Relaxed structures: amorphous Sc0.7Nb0.3O1.8 on 4H-SiC

The learned potential PET-MAD made the insulator by melting and quenching. DFT then relaxed each cell, the stacks only partly.

A periodic stack with two interfaces, and hydrogen caps where the channel is cut (C120H24Nb10O73Sc24Si120), relaxed in r2SCAN:
371
Lattice="9.2284 5.328 0 -9.2284 5.328 0 0 0 43.8286" pbc="T T T"
Si -1.51 2.618 0.036
Si -6.093 5.313 0.001
Si -3.074 5.289 0.006
Si 0.031 5.294 0
Si -4.596 7.965 0.006
Si 1.545 7.98 -0.001
Si 0.043 10.626 0.029
C 0.031 1.746 0.631
C -7.649 4.431 0.606
C -4.59 4.404 0.634
C -1.527 4.404 0.607
C 1.568 4.424 0.623
C 4.642 4.425 0.6
C -6.126 7.085 0.63
C -3.052 7.082 0.608
C 0.022 7.081 0.632
C 3.082 7.09 0.595
C 6.173 7.076 0.626
C -1.507 9.735 0.604
Si 0.007 1.77 2.519
Si -7.681 4.44 2.511
Si -4.609 4.432 2.514
Si -1.539 4.431 2.508
Si 1.545 4.439 2.506
Si 4.618 4.437 2.503
Si -6.147 7.101 2.512
Si -3.072 7.1 2.508
Si 0.004 7.1 2.513
Si 3.073 7.1 2.498
Si 6.154 7.099 2.513
Si -1.535 9.761 2.51
C -1.538 0.888 3.142
C 1.538 0.888 3.142
C -6.152 3.552 3.142
C -3.076 3.552 3.142
C 0 3.552 3.142
C 3.076 3.552 3.142
C 6.152 3.552 3.142
C -4.614 6.216 3.142
C -1.538 6.216 3.142
C 1.538 6.216 3.142
C 4.614 6.216 3.142
C 0 8.88 3.142
Si -1.538 0.888 5.036
Si 1.538 0.888 5.036
Si -6.152 3.552 5.036
Si -3.076 3.552 5.036
Si 0 3.552 5.036
Si 3.076 3.552 5.036
Si 6.152 3.552 5.036
Si -4.614 6.216 5.036
Si -1.538 6.216 5.036
Si 1.538 6.216 5.036
Si 4.614 6.216 5.036
Si 0 8.88 5.036
C -3.076 1.776 5.666
C 0 1.776 5.666
C 3.076 1.776 5.666
C -7.69 4.44 5.666
C -4.614 4.44 5.666
C -1.538 4.44 5.666
C 1.538 4.44 5.666
C 4.614 4.44 5.666
C 7.69 4.44 5.666
C -3.076 7.104 5.666
C 0 7.104 5.666
C 3.076 7.104 5.666
Si -3.076 1.776 7.554
Si 0 1.776 7.554
Si 3.076 1.776 7.554
Si -7.69 4.44 7.554
Si -4.614 4.44 7.554
Si -1.538 4.44 7.554
Si 1.538 4.44 7.554
Si 4.614 4.44 7.554
Si 7.69 4.44 7.554
Si -3.076 7.104 7.554
Si 0 7.104 7.554
Si 3.076 7.104 7.554
C 0 0 8.178
C -4.614 2.664 8.178
C -1.538 2.664 8.178
C 1.538 2.664 8.178
C 4.614 2.664 8.178
C -6.152 5.328 8.178
C -3.076 5.328 8.178
C 0 5.328 8.178
C 3.076 5.328 8.178
C 6.152 5.328 8.178
C -1.538 7.992 8.178
C 1.538 7.992 8.178
Si 0 0 10.071
Si -4.614 2.664 10.071
Si -1.538 2.664 10.071
Si 1.538 2.664 10.071
Si 4.614 2.664 10.071
Si -6.152 5.328 10.071
Si -3.076 5.328 10.071
Si 0 5.328 10.071
Si 3.076 5.328 10.071
Si 6.152 5.328 10.071
Si -1.538 7.992 10.071
Si 1.538 7.992 10.071
C -3.076 1.776 10.702
C 0 1.776 10.702
C 3.076 1.776 10.702
C -7.69 4.44 10.702
C -4.614 4.44 10.702
C -1.538 4.44 10.702
C 1.538 4.44 10.702
C 4.614 4.44 10.702
C 7.69 4.44 10.702
C -3.076 7.104 10.702
C 0 7.104 10.702
C 3.076 7.104 10.702
H -3.076 1.776 11.772
H 0 1.776 11.772
H 3.076 1.776 11.772
H -7.69 4.44 11.772
H -4.614 4.44 11.772
H -1.538 4.44 11.772
H 1.538 4.44 11.772
H 4.614 4.44 11.772
H 7.69 4.44 11.772
H -3.076 7.104 11.772
H 0 7.104 11.772
H 3.076 7.104 11.772
H -3.076 1.776 15.632
H 0 1.776 15.632
H 3.076 1.776 15.632
H -7.69 4.44 15.632
H -4.614 4.44 15.632
H -1.538 4.44 15.632
H 1.538 4.44 15.632
H 4.614 4.44 15.632
H 7.69 4.44 15.632
H -3.076 7.104 15.632
H 0 7.104 15.632
H 3.076 7.104 15.632
C -3.076 1.776 16.702
C 0 1.776 16.702
C 3.076 1.776 16.702
C -7.69 4.44 16.702
C -4.614 4.44 16.702
C -1.538 4.44 16.702
C 1.538 4.44 16.702
C 4.614 4.44 16.702
C 7.69 4.44 16.702
C -3.076 7.104 16.702
C 0 7.104 16.702
C 3.076 7.104 16.702
Si 0 0 17.333
Si -4.614 2.664 17.333
Si -1.538 2.664 17.333
Si 1.538 2.664 17.333
Si 4.614 2.664 17.333
Si -6.152 5.328 17.333
Si -3.076 5.328 17.333
Si 0 5.328 17.333
Si 3.076 5.328 17.333
Si 6.152 5.328 17.333
Si -1.538 7.992 17.333
Si 1.538 7.992 17.333
C 0 0 19.227
C -4.614 2.664 19.227
C -1.538 2.664 19.227
C 1.538 2.664 19.227
C 4.614 2.664 19.227
C -6.152 5.328 19.227
C -3.076 5.328 19.227
C 0 5.328 19.227
C 3.076 5.328 19.227
C 6.152 5.328 19.227
C -1.538 7.992 19.227
C 1.538 7.992 19.227
Si -3.076 1.776 19.85
Si 0 1.776 19.85
Si 3.076 1.776 19.85
Si -7.69 4.44 19.85
Si -4.614 4.44 19.85
Si -1.538 4.44 19.85
Si 1.538 4.44 19.85
Si 4.614 4.44 19.85
Si 7.69 4.44 19.85
Si -3.076 7.104 19.85
Si 0 7.104 19.85
Si 3.076 7.104 19.85
C -3.076 1.776 21.738
C 0 1.776 21.738
C 3.076 1.776 21.738
C -7.69 4.44 21.738
C -4.614 4.44 21.738
C -1.538 4.44 21.738
C 1.538 4.44 21.738
C 4.614 4.44 21.738
C 7.69 4.44 21.738
C -3.076 7.104 21.738
C 0 7.104 21.738
C 3.076 7.104 21.738
Si -1.538 0.888 22.368
Si 1.538 0.888 22.368
Si -6.152 3.552 22.368
Si -3.076 3.552 22.368
Si 0 3.552 22.368
Si 3.076 3.552 22.368
Si 6.152 3.552 22.368
Si -4.614 6.216 22.368
Si -1.538 6.216 22.368
Si 1.538 6.216 22.368
Si 4.614 6.216 22.368
Si 0 8.88 22.368
C -1.538 0.888 24.262
C 1.538 0.888 24.262
C -6.152 3.552 24.262
C -3.076 3.552 24.262
C 0 3.552 24.262
C 3.076 3.552 24.262
C 6.152 3.552 24.262
C -4.614 6.216 24.262
C -1.538 6.216 24.262
C 1.538 6.216 24.262
C 4.614 6.216 24.262
C 0 8.88 24.262
Si -3.082 1.78 24.885
Si -0.003 1.78 24.883
Si 3.073 1.774 24.904
Si -4.617 4.447 24.895
Si -1.543 4.442 24.887
Si 1.537 4.443 24.887
Si 4.611 4.437 24.889
Si 7.691 4.446 24.907
Si -3.075 7.105 24.896
Si -0.007 7.107 24.901
Si 3.068 7.105 24.881
Si 1.53 9.768 24.924
C 3.042 7.116 26.746
C -3.113 1.804 26.775
C -0.021 1.812 26.759
C 3.049 1.783 26.819
C 4.594 4.439 26.777
C -4.634 4.474 26.786
C -1.562 4.452 26.778
C 1.525 4.461 26.785
C 7.677 4.477 26.811
C -3.085 7.117 26.772
C -0.035 7.119 26.795
C 1.5 9.778 26.86
Si -4.67 2.698 27.368
Si -1.578 2.682 27.385
Si 1.514 2.694 27.379
Si 4.606 2.658 27.418
Si -0.03 5.341 27.383
Si 3.068 5.348 27.378
Si -3.084 5.351 27.405
Si 6.118 5.359 27.368
Si -1.566 8.023 27.45
Si 1.502 7.971 27.438
Si -0.038 0.068 27.462
Si -6.178 5.333 27.451
O -1.563 2.681 29.037
O -0.025 5.315 29.024
O 3.086 5.41 29.037
O 5.988 5.394 29.017
O 4.415 8.023 28.994
O -0.079 0.372 29.1
O 1.415 2.726 29.064
O -6.126 5.284 29.107
O -3.044 5.374 29.064
O 1.523 7.841 29.078
O -4.547 7.912 29.052
O -1.653 8.108 29.073
Nb -0.004 2.084 30.108
Sc 6.174 3.682 30.142
Sc 4.551 6.402 30.104
Sc 1.49 5.942 30.287
Sc -4.583 6.078 30.296
Sc 2.736 8.915 30.36
Sc -1.536 5.26 30.483
O -0.651 3.647 31.281
O -4.849 4.052 31.252
O -0.257 6.775 31.309
O 2.974 6.976 31.291
O -3.59 7.635 31.384
O 4.959 5.118 31.65
O 0.555 1.356 31.688
O 7.512 4.364 31.792
O 1.764 4.686 31.876
O -2.95 5.476 31.941
O 1.327 9.361 31.925
O -5.735 6.469 32.017
Nb -0.299 8.454 32.158
O -2.794 2.056 32.632
Sc -3.769 3.881 32.822
Sc 3.157 5.596 32.941
Sc 0.4 3.904 33.142
Nb 6.295 5.595 33.067
Sc -7.399 6.026 33.103
Nb -4.163 6.967 33.077
O 5.497 3.266 33.802
O -0.5 8.106 33.902
O -5.381 4.058 34.129
O 0.963 2.216 34.214
O 4.812 5.716 34.24
O 2.191 6.983 34.151
O -0.474 5.227 34.36
O -3.446 5.708 34.371
O 2.145 4.432 34.538
O -5.772 6.871 34.494
O -7.995 4.759 34.647
O 7.348 5.188 34.574
Nb 2.351 8.622 35.014
Nb 2.228 2.752 35.641
Sc 5.57 4.197 35.646
Sc 1.022 5.849 35.59
Sc -1.925 6.281 35.668
Sc -0.556 9.412 35.706
Sc -5.052 5.48 35.901
O -2.147 8.257 36.136
O 0.981 8.046 36.342
O 3.803 3.696 36.502
O -5.821 3.618 36.646
O -3.407 5.625 36.946
O -6.569 6.542 36.919
O 1.009 3.219 36.986
O -0.56 5.665 36.962
O 8.564 5.515 37.175
O -2.301 2.734 37.392
O 5.665 5.448 37.352
O 2.066 5.957 37.429
Nb 7.158 6.372 37.985
Sc 2.401 7.917 38.111
Sc 3.69 4.965 38.226
Sc -2.842 4.426 38.374
Sc 1.696 1.944 38.541
Sc 0.438 5.112 38.542
O 3.664 6.832 39.203
O 2.025 3.907 39.255
O -0.138 1.534 39.538
O -1.26 4.608 39.521
O 1.558 9.234 39.48
O -4.448 4.486 39.628
O 0.099 6.968 39.842
O 6.503 6.582 39.862
O -6.027 6.942 39.929
O 4.635 4.374 39.985
O -3.146 6.893 40.121
O -1.259 9.671 40.145
Nb 0.355 8.615 40.69
Nb -4.707 5.869 40.785
Sc 4.583 6.378 40.924
Sc -3.043 8.788 40.879
Nb -1.151 0.987 40.985
Sc 2.938 3.497 41.041
Sc -1.44 5.9 41.039
O 3.2 5.276 42.147
O 6.273 5.293 42.145
O -1.467 7.894 42.139
O -1.412 2.388 42.204
O 1.612 2.661 42.209
O -5.909 5.326 42.196
O -3.118 5.332 42.182
O -0.039 5.295 42.225
O 4.664 7.856 42.19
O -4.59 7.957 42.161
O 1.416 8.088 42.18
O 0.019 10.565 42.171
Si 1.565 2.647 43.819
Si 3.095 5.315 43.797
Si 6.189 5.307 43.823
Si -1.499 7.946 43.817
Si 4.635 7.962 43.797

A periodic stack with two interfaces, and hydrogen caps where the channel is cut (C120H24Nb10O73Sc24Si120), relaxed in r2SCAN:
371
Lattice="9.2284 5.328 0 -9.2284 5.328 0 0 0 43.6513" pbc="T T T"
Si -6.122 5.378 0.081
Si -4.594 7.991 0.092
Si -1.532 7.988 0.052
C -0.001 1.784 0.609
C -4.607 4.424 0.624
C -1.531 4.43 0.604
C 1.534 4.448 0.554
C 7.708 4.452 0.599
C -3.059 7.076 0.631
C 0.001 7.097 0.638
C 3.065 7.075 0.589
C 6.14 7.109 0.566
C 1.559 9.752 0.581
C 3.077 1.807 0.682
C 4.623 4.438 0.661
Si -3.078 1.778 2.49
Si -0.002 1.779 2.499
Si 3.073 1.786 2.537
Si -4.609 4.434 2.515
Si -1.535 4.436 2.504
Si 1.537 4.441 2.481
Si 4.614 4.443 2.528
Si 7.695 4.445 2.504
Si -3.071 7.093 2.523
Si 0.004 7.1 2.519
Si 3.073 7.096 2.499
Si 1.539 9.762 2.502
C -1.538 0.888 3.142
C 1.538 0.888 3.142
C -6.152 3.552 3.142
C -3.076 3.552 3.142
C 0 3.552 3.142
C 3.076 3.552 3.142
C 6.152 3.552 3.142
C -4.614 6.216 3.142
C -1.538 6.216 3.142
C 1.538 6.216 3.142
C 4.614 6.216 3.142
C 0 8.88 3.142
Si -1.538 0.888 5.036
Si 1.538 0.888 5.036
Si -6.152 3.552 5.036
Si -3.076 3.552 5.036
Si 0 3.552 5.036
Si 3.076 3.552 5.036
Si 6.152 3.552 5.036
Si -4.614 6.216 5.036
Si -1.538 6.216 5.036
Si 1.538 6.216 5.036
Si 4.614 6.216 5.036
Si 0 8.88 5.036
C -3.076 1.776 5.666
C 0 1.776 5.666
C 3.076 1.776 5.666
C -7.69 4.44 5.666
C -4.614 4.44 5.666
C -1.538 4.44 5.666
C 1.538 4.44 5.666
C 4.614 4.44 5.666
C 7.69 4.44 5.666
C -3.076 7.104 5.666
C 0 7.104 5.666
C 3.076 7.104 5.666
Si -3.076 1.776 7.554
Si 0 1.776 7.554
Si 3.076 1.776 7.554
Si -7.69 4.44 7.554
Si -4.614 4.44 7.554
Si -1.538 4.44 7.554
Si 1.538 4.44 7.554
Si 4.614 4.44 7.554
Si 7.69 4.44 7.554
Si -3.076 7.104 7.554
Si 0 7.104 7.554
Si 3.076 7.104 7.554
C 0 0 8.178
C -4.614 2.664 8.178
C -1.538 2.664 8.178
C 1.538 2.664 8.178
C 4.614 2.664 8.178
C -6.152 5.328 8.178
C -3.076 5.328 8.178
C 0 5.328 8.178
C 3.076 5.328 8.178
C 6.152 5.328 8.178
C -1.538 7.992 8.178
C 1.538 7.992 8.178
Si 0 0 10.071
Si -4.614 2.664 10.071
Si -1.538 2.664 10.071
Si 1.538 2.664 10.071
Si 4.614 2.664 10.071
Si -6.152 5.328 10.071
Si -3.076 5.328 10.071
Si 0 5.328 10.071
Si 3.076 5.328 10.071
Si 6.152 5.328 10.071
Si -1.538 7.992 10.071
Si 1.538 7.992 10.071
C -3.076 1.776 10.702
C 0 1.776 10.702
C 3.076 1.776 10.702
C -7.69 4.44 10.702
C -4.614 4.44 10.702
C -1.538 4.44 10.702
C 1.538 4.44 10.702
C 4.614 4.44 10.702
C 7.69 4.44 10.702
C -3.076 7.104 10.702
C 0 7.104 10.702
C 3.076 7.104 10.702
H -3.076 1.776 11.772
H 0 1.776 11.772
H 3.076 1.776 11.772
H -7.69 4.44 11.772
H -4.614 4.44 11.772
H -1.538 4.44 11.772
H 1.538 4.44 11.772
H 4.614 4.44 11.772
H 7.69 4.44 11.772
H -3.076 7.104 11.772
H 0 7.104 11.772
H 3.076 7.104 11.772
H -3.076 1.776 15.632
H 0 1.776 15.632
H 3.076 1.776 15.632
H -7.69 4.44 15.632
H -4.614 4.44 15.632
H -1.538 4.44 15.632
H 1.538 4.44 15.632
H 4.614 4.44 15.632
H 7.69 4.44 15.632
H -3.076 7.104 15.632
H 0 7.104 15.632
H 3.076 7.104 15.632
C -3.076 1.776 16.702
C 0 1.776 16.702
C 3.076 1.776 16.702
C -7.69 4.44 16.702
C -4.614 4.44 16.702
C -1.538 4.44 16.702
C 1.538 4.44 16.702
C 4.614 4.44 16.702
C 7.69 4.44 16.702
C -3.076 7.104 16.702
C 0 7.104 16.702
C 3.076 7.104 16.702
Si 0 0 17.333
Si -4.614 2.664 17.333
Si -1.538 2.664 17.333
Si 1.538 2.664 17.333
Si 4.614 2.664 17.333
Si -6.152 5.328 17.333
Si -3.076 5.328 17.333
Si 0 5.328 17.333
Si 3.076 5.328 17.333
Si 6.152 5.328 17.333
Si -1.538 7.992 17.333
Si 1.538 7.992 17.333
C 0 0 19.227
C -4.614 2.664 19.227
C -1.538 2.664 19.227
C 1.538 2.664 19.227
C 4.614 2.664 19.227
C -6.152 5.328 19.227
C -3.076 5.328 19.227
C 0 5.328 19.227
C 3.076 5.328 19.227
C 6.152 5.328 19.227
C -1.538 7.992 19.227
C 1.538 7.992 19.227
Si -3.076 1.776 19.85
Si 0 1.776 19.85
Si 3.076 1.776 19.85
Si -7.69 4.44 19.85
Si -4.614 4.44 19.85
Si -1.538 4.44 19.85
Si 1.538 4.44 19.85
Si 4.614 4.44 19.85
Si 7.69 4.44 19.85
Si -3.076 7.104 19.85
Si 0 7.104 19.85
Si 3.076 7.104 19.85
C -3.076 1.776 21.738
C 0 1.776 21.738
C 3.076 1.776 21.738
C -7.69 4.44 21.738
C -4.614 4.44 21.738
C -1.538 4.44 21.738
C 1.538 4.44 21.738
C 4.614 4.44 21.738
C 7.69 4.44 21.738
C -3.076 7.104 21.738
C 0 7.104 21.738
C 3.076 7.104 21.738
Si -1.538 0.888 22.369
Si 1.538 0.888 22.369
Si -6.152 3.552 22.369
Si -3.076 3.552 22.369
Si 0 3.552 22.369
Si 3.076 3.552 22.369
Si 6.152 3.552 22.369
Si -4.614 6.216 22.369
Si -1.538 6.216 22.369
Si 1.538 6.216 22.369
Si 4.614 6.216 22.369
Si 0 8.88 22.369
C -1.538 0.888 24.262
C 1.538 0.888 24.262
C -6.152 3.552 24.262
C -3.076 3.552 24.262
C 0 3.552 24.262
C 3.076 3.552 24.262
C 6.152 3.552 24.262
C -4.614 6.216 24.262
C -1.538 6.216 24.262
C 1.538 6.216 24.262
C 4.614 6.216 24.262
C 0 8.88 24.262
Si 0 1.779 24.914
Si -7.689 4.439 24.903
Si -4.616 4.434 24.925
Si -1.537 4.438 24.897
Si 1.532 4.438 24.903
Si 4.616 4.44 24.893
Si 7.695 4.447 24.891
Si -6.151 7.099 24.907
Si -3.084 7.098 24.879
Si -0.002 7.105 24.871
Si 3.078 7.102 24.865
Si 6.149 7.101 24.914
C 3.066 7.087 26.731
C -0.005 1.785 26.823
C -4.622 4.417 26.848
C -1.539 4.439 26.774
C 1.524 4.444 26.818
C 4.615 4.439 26.792
C 7.7 4.45 26.776
C -6.152 7.093 26.805
C -3.097 7.092 26.756
C -0.013 7.111 26.753
C 6.137 7.091 26.834
C 1.542 9.755 26.79
Si -1.566 7.996 27.291
Si 1.544 7.972 27.334
Si -1.552 2.68 27.425
Si 1.545 2.661 27.434
Si -3.072 5.322 27.448
Si 3.073 5.333 27.36
Si -0.03 5.352 27.424
Si -4.614 7.984 27.388
Si 4.563 7.954 27.434
Si -9.211 5.326 27.463
Si -6.16 5.309 27.484
Si 6.172 5.301 27.452
O -1.641 8.004 28.95
O 3.069 5.374 29.038
O 1.59 7.758 28.988
O 1.673 2.655 29.092
O -1.676 2.765 29.079
O 4.69 2.778 29.06
O 6.228 5.232 29.1
O -6.253 5.331 29.102
O -9.1 5.381 29.075
O -2.96 5.36 29.05
O -0.128 5.517 29.059
O 4.382 7.706 29.087
Sc -3.089 1.788 30.219
Sc -7.639 6.158 30.197
Sc -0.105 7.369 30.159
Sc 3.043 3.633 30.311
Sc -1.678 4.516 30.27
Nb 2.88 6.876 30.39
Nb -3.019 8.572 30.364
O 4.936 4.326 31.207
O -3.064 3.575 31.377
O 2.027 5.226 31.367
O 1.59 7.861 31.44
O -1.399 8.618 31.386
O 2.885 2.106 31.522
O -3.355 7.062 31.531
O 4.289 7.053 31.547
O -0.641 5.969 31.562
O -0.225 3.313 31.679
O 7.057 6.298 31.764
O -8.46 5.548 32.032
Nb 0.554 4.654 32.721
Sc -0.538 1.497 32.799
Sc -4.922 6.968 32.829
Sc 5.811 5.222 32.936
Sc -4.171 3.25 32.971
Sc -1.684 7.092 32.995
Sc 1.223 9.191 33.027
O -5.145 5.042 33.354
O 5.144 3.461 33.691
O 0.74 2.937 33.95
O -0.691 5.391 33.941
O -0.437 8.45 33.977
O 2.036 5.008 34.145
O 4.875 6.519 34.08
O 7.489 5.672 34.211
O 2.747 8.374 34.182
O -2.695 3.252 34.39
O -3.014 6.588 34.447
O -8.115 5.075 34.813
Sc 3.067 6.618 34.923
O 3.217 1.86 35.065
Sc -6.044 4.965 35.245
Nb 2.051 3.388 35.346
Sc -2.235 4.945 35.399
Nb -0.628 9.791 35.444
Sc -3.976 8.147 35.494
Sc 6.342 6.931 35.641
O 3.647 4.31 36.146
O -2.305 8.941 36.177
O -4.109 5.067 36.32
O 4.306 7.38 36.428
O -1.098 0.806 36.565
O 0.915 3.364 36.788
O -0.89 5.697 36.896
O -2.564 3.091 37.096
O 1.952 5.975 37.115
O -0.006 9.205 37.126
O -6.222 4.23 37.187
O 5.634 5.474 37.389
Nb -4.3 3.7 37.697
Nb 3.891 5.87 37.749
Sc -0.452 2.072 38.015
Sc 7.304 4.507 38.153
Nb 0.327 5.456 38.164
Sc 1.463 9.718 38.47
O 0.982 0.961 38.897
O 4.078 7.479 38.929
O -0.203 3.889 39.136
O 7.511 6.304 39.174
O -3.556 4.368 39.31
O 3.48 5.07 39.432
O 5.923 3.663 39.51
O 1.285 6.744 39.541
O -1.126 6.249 39.57
O -0.387 9.063 39.688
O 3.484 2.213 39.836
O -6.553 4.403 40.007
Nb 4.395 3.611 40.51
Sc -1.517 4.516 40.731
Sc -7.287 6.409 40.738
Sc 3.023 6.839 40.686
Nb -0.209 7.528 40.672
Sc -4.81 4.452 40.932
Sc 7.666 6.09 41.068
O -1.546 2.675 41.918
O 1.443 7.755 41.947
O 4.364 8.014 41.945
O 0.126 0.13 41.97
O 1.59 2.578 41.989
O -3.079 5.147 41.978
O 3.27 5.238 41.952
O 6.136 5.299 41.996
O -0.2 5.432 41.953
O -5.988 5.574 42.127
O -1.421 7.958 42.057
O -4.448 8.058 42.129
Si -1.534 2.669 43.608
Si 1.545 2.662 43.6
Si -9.184 5.346 43.622
Si -3.069 5.301 43.634
Si -0.018 5.338 43.601
Si 3.107 5.285 43.604
Si 6.136 5.309 43.636
Si 1.524 7.954 43.623
Si 4.574 7.978 43.613
